Relaxed structures: Pm-3m CsCl(110) on P-4m2 HgCdTe2(100) [zincblende (110)]

4 cells of CsCl(110) on 3 of HgCdTe2(100), with [001] along [011]; the film is strained by −1.9% and −2.5% in the plane and +1.5% along its normal. The learned potential PET-MAD placed the film on the substrate, for up to three pairs of terminations. DFT then relaxed up to 6 Å on each side of the interface, with the rest of the substrate held and the rest of the film rigid, and the same atoms of each slab alone.

The interface (15 Cd, 28 Cl, 28 Cs, 15 Hg and 30 Te atoms), relaxed in r2SCAN+rVV10:
116
Lattice="4.6089 6.5552 0 -9.2178 6.5552 0 0 0 56" pbc="T T F"
Te -2.307 4.779 6.926
Te 2.302 4.779 6.926
Te -2.307 11.334 6.926
Hg -4.61 6.106 7.725
Hg -0.001 6.106 7.725
Hg -4.61 12.661 7.725
Cd -2.302 3.359 9.367
Cd 2.307 3.359 9.367
Cd -2.302 9.914 9.367
Te 0.002 1.704 9.469
Te -4.607 8.259 9.469
Te 0.002 8.259 9.469
Hg 0 0 11.749
Te -2.304 4.909 11.749
Te 2.304 4.909 11.749
Hg -4.609 6.555 11.749
Hg 0 6.555 11.749
Te -2.304 11.464 11.749
Te 0 1.646 14.053
Cd -2.304 3.278 14.053
Cd 2.304 3.278 14.053
Te -4.609 8.201 14.053
Te 0 8.201 14.053
Cd -2.304 9.833 14.053
Hg 0 0 16.358
Te -2.304 4.909 16.358
Te 2.304 4.909 16.358
Hg -4.609 6.555 16.358
Hg 0 6.555 16.358
Te -2.304 11.464 16.358
Te 0 1.646 18.662
Cd -2.304 3.278 18.662
Cd 2.304 3.278 18.662
Te -4.609 8.201 18.662
Te 0 8.201 18.662
Cd -2.304 9.833 18.662
Hg 0 0 20.967
Te -2.304 4.909 20.967
Te 2.304 4.909 20.967
Hg -4.609 6.555 20.967
Hg 0 6.555 20.967
Te -2.304 11.464 20.967
Te 0 1.646 23.271
Cd -2.304 3.278 23.271
Cd 2.304 3.278 23.271
Te -4.609 8.201 23.271
Te 0 8.201 23.271
Cd -2.304 9.833 23.271
Te -2.376 5.027 25.488
Te 2.311 5.001 25.492
Hg -9.11 6.581 25.632
Hg -0.044 6.624 25.635
Hg -4.757 6.704 25.676
Te -2.297 11.383 25.654
Cd -2.282 2.842 27.15
Cd -6.93 9.391 27.191
Cd -2.344 9.609 27.895
Te -0.018 1.529 28.003
Te 0.043 8.091 27.998
Te -4.691 8.039 28.114
Cl -2.183 10.382 30.393
Cs -3.251 3.659 31.274
Cs -5.606 10.304 31.328
Cs -7.815 7.024 31.383
Cl 0.188 3.708 31.471
Cs -0.939 6.908 31.454
Cl 2.518 6.978 31.542
Cl -4.362 6.953 31.692
Cs -0.949 2.062 34.334
Cl 0.152 8.672 34.257
Cl -4.344 11.847 34.264
Cl -2.092 5.318 34.388
Cs 1.366 5.34 34.356
Cs -5.536 5.361 34.418
Cl -6.709 8.633 34.362
Cs -3.268 8.598 34.414
Cs -3.251 3.699 37.292
Cl 0.206 3.699 37.292
Cs -7.86 6.977 37.292
Cl -4.403 6.977 37.292
Cs -0.947 6.977 37.292
Cl 2.51 6.977 37.292
Cs -5.556 10.254 37.292
Cl -2.099 10.254 37.292
Cs -0.947 2.061 40.229
Cs -5.555 5.338 40.229
Cl -2.099 5.338 40.229
Cs 1.358 5.338 40.229
Cl -6.708 8.616 40.229
Cs -3.251 8.616 40.229
Cl 0.206 8.616 40.229
Cl -4.403 11.893 40.229
Cs -3.251 3.699 43.166
Cl 0.206 3.699 43.166
Cs -7.86 6.977 43.166
Cl -4.403 6.977 43.166
Cs -0.947 6.977 43.166
Cl 2.51 6.977 43.166
Cs -5.556 10.254 43.166
Cl -2.099 10.254 43.166
Cs -0.939 2.065 46.12
Cs -5.548 5.343 46.12
Cl -2.098 5.337 46.139
Cs 1.365 5.343 46.12
Cl -6.707 8.614 46.139
Cs -3.244 8.621 46.12
Cl 0.206 8.614 46.139
Cl -4.402 11.892 46.139
Cl 0.202 3.7 49.028
Cl -4.407 6.978 49.028
Cl 2.507 6.978 49.028
Cl -2.102 10.255 49.028
Cs -3.252 3.701 49.052
Cs -7.861 6.978 49.052
Cs -0.947 6.978 49.052
Cs -5.556 10.256 49.052

The strained slab of Pm-3m CsCl(110) alone (28 Cl and 28 Cs atoms), relaxed in r2SCAN+rVV10:
56
Lattice="4.6089 6.5552 0 -9.2178 6.5552 0 0 0 30.72" pbc="T T F"
Cs -3.259 3.7 6.544
Cs -7.872 6.973 6.543
Cs -0.961 6.972 6.528
Cs -5.57 10.253 6.527
Cl 0.184 3.69 6.557
Cl -4.429 6.971 6.56
Cl 2.484 6.968 6.554
Cl -2.122 10.241 6.554
Cs -0.96 2.057 9.469
Cs -5.569 5.332 9.47
Cl -2.114 5.336 9.455
Cs 1.35 5.334 9.473
Cl -6.719 8.614 9.455
Cs -3.259 8.615 9.468
Cl 0.191 8.611 9.457
Cl -4.416 11.891 9.45
Cs -3.26 3.694 12.433
Cl 0.197 3.694 12.433
Cs -7.869 6.971 12.433
Cl -4.412 6.971 12.433
Cs -0.956 6.971 12.433
Cl 2.501 6.971 12.433
Cs -5.565 10.249 12.433
Cl -2.108 10.249 12.433
Cs -0.956 2.055 15.37
Cs -5.565 5.332 15.37
Cl -2.108 5.332 15.37
Cs 1.349 5.332 15.37
Cl -6.717 8.61 15.37
Cs -3.26 8.61 15.37
Cl 0.197 8.61 15.37
Cl -4.412 11.888 15.37
Cs -3.26 3.694 18.307
Cl 0.197 3.694 18.307
Cs -7.869 6.971 18.307
Cl -4.412 6.971 18.307
Cs -0.956 6.971 18.307
Cl 2.501 6.971 18.307
Cs -5.565 10.249 18.307
Cl -2.108 10.249 18.307
Cs -0.948 2.06 21.261
Cs -5.557 5.337 21.261
Cl -2.107 5.331 21.28
Cs 1.356 5.337 21.261
Cl -6.716 8.608 21.28
Cs -3.253 8.615 21.261
Cl 0.197 8.608 21.28
Cl -4.412 11.886 21.28
Cs -3.261 3.695 24.193
Cl 0.193 3.695 24.169
Cs -7.87 6.973 24.193
Cl -4.416 6.972 24.169
Cs -0.956 6.973 24.193
Cl 2.497 6.972 24.169
Cl -2.111 10.25 24.169
Cs -5.565 10.25 24.193

The interface (15 Cd, 28 Cl, 28 Cs, 15 Hg and 30 Te atoms), relaxed in r2SCAN+rVV10:
116
Lattice="4.6089 6.5552 0 -9.2178 6.5552 0 0 0 56" pbc="T T F"
Te 0.003 1.511 6.872
Te -4.606 8.066 6.872
Te 0.003 8.066 6.872
Cd -2.301 2.846 7.693
Cd -6.91 9.401 7.693
Cd -2.301 9.401 7.693
Hg 0.003 0.12 9.296
Hg -4.606 6.675 9.296
Hg 0.003 6.675 9.296
Te -6.912 4.975 9.464
Te -2.304 4.975 9.464
Te 2.305 4.975 9.464
Te 0 1.646 11.718
Cd -2.304 3.278 11.718
Cd 2.304 3.278 11.718
Te -4.609 8.201 11.718
Te 0 8.201 11.718
Cd -2.304 9.833 11.718
Hg 0 0 14.022
Te -2.304 4.909 14.022
Te 2.304 4.909 14.022
Hg -4.609 6.555 14.022
Hg 0 6.555 14.022
Te -2.304 11.464 14.022
Te 0 1.646 16.327
Cd -2.304 3.278 16.327
Cd 2.304 3.278 16.327
Te -4.609 8.201 16.327
Te 0 8.201 16.327
Cd -2.304 9.833 16.327
Hg 0 0 18.631
Te -2.304 4.909 18.631
Te 2.304 4.909 18.631
Hg -4.609 6.555 18.631
Hg 0 6.555 18.631
Te -2.304 11.464 18.631
Te 0 1.646 20.936
Cd -2.304 3.278 20.936
Cd 2.304 3.278 20.936
Te -4.609 8.201 20.936
Te 0 8.201 20.936
Cd -2.304 9.833 20.936
Hg 0 0 23.24
Te -2.304 4.909 23.24
Te 2.304 4.909 23.24
Hg -4.609 6.555 23.24
Hg 0 6.555 23.24
Te -2.304 11.464 23.24
Te -0.019 1.676 25.538
Te -4.6 8.301 25.475
Te 0.028 8.252 25.503
Cd 2.265 3.346 25.619
Cd -2.258 9.906 25.619
Cd -2.296 3.384 25.653
Hg -4.55 6.133 27.172
Hg -0.036 6.121 27.282
Hg -4.603 12.644 27.334
Te 2.278 4.775 28.036
Te -2.249 11.377 27.996
Te -2.312 4.787 28.08
Cs 0.091 3.23 31.351
Cl -8.035 6.507 31.372
Cs -4.567 6.468 31.399
Cl -1.074 6.494 31.374
Cl -3.395 3.203 31.481
Cs 2.37 6.512 31.524
Cl -5.667 9.748 31.483
Cs -2.237 9.734 31.511
Cl -1.074 1.584 34.35
Cs -2.23 4.849 34.327
Cl 1.214 4.848 34.338
Cl -5.695 4.859 34.34
Cs -6.852 8.13 34.335
Cs -4.538 11.406 34.349
Cl -3.392 8.108 34.353
Cs 0.066 8.127 34.365
Cl -3.389 3.211 37.279
Cs 0.068 3.211 37.279
Cl -7.997 6.489 37.279
Cs -4.541 6.489 37.279
Cl -1.084 6.489 37.279
Cs 2.372 6.489 37.279
Cl -5.693 9.766 37.279
Cs -2.236 9.766 37.279
Cl -1.084 1.572 40.216
Cl -5.693 4.85 40.216
Cs -2.236 4.85 40.216
Cl 1.22 4.85 40.216
Cs -6.845 8.127 40.216
Cl -3.389 8.127 40.216
Cs 0.068 8.127 40.216
Cs -4.541 11.405 40.216
Cl -3.389 3.211 43.153
Cs 0.068 3.211 43.153
Cl -7.997 6.489 43.153
Cs -4.541 6.489 43.153
Cl -1.084 6.489 43.153
Cs 2.372 6.489 43.153
Cl -5.693 9.766 43.153
Cs -2.236 9.766 43.153
Cl -1.083 1.571 46.126
Cl -5.692 4.848 46.126
Cl 1.221 4.848 46.126
Cs -2.229 4.855 46.106
Cs -6.838 8.133 46.106
Cl -3.388 8.126 46.126
Cs 0.075 8.133 46.106
Cs -4.533 11.41 46.106
Cl -3.392 3.212 49.015
Cs 0.067 3.212 49.039
Cl -8.001 6.49 49.015
Cs -4.541 6.49 49.039
Cl -1.088 6.49 49.015
Cs 2.372 6.49 49.039
Cl -5.696 9.767 49.015
Cs -2.237 9.768 49.039
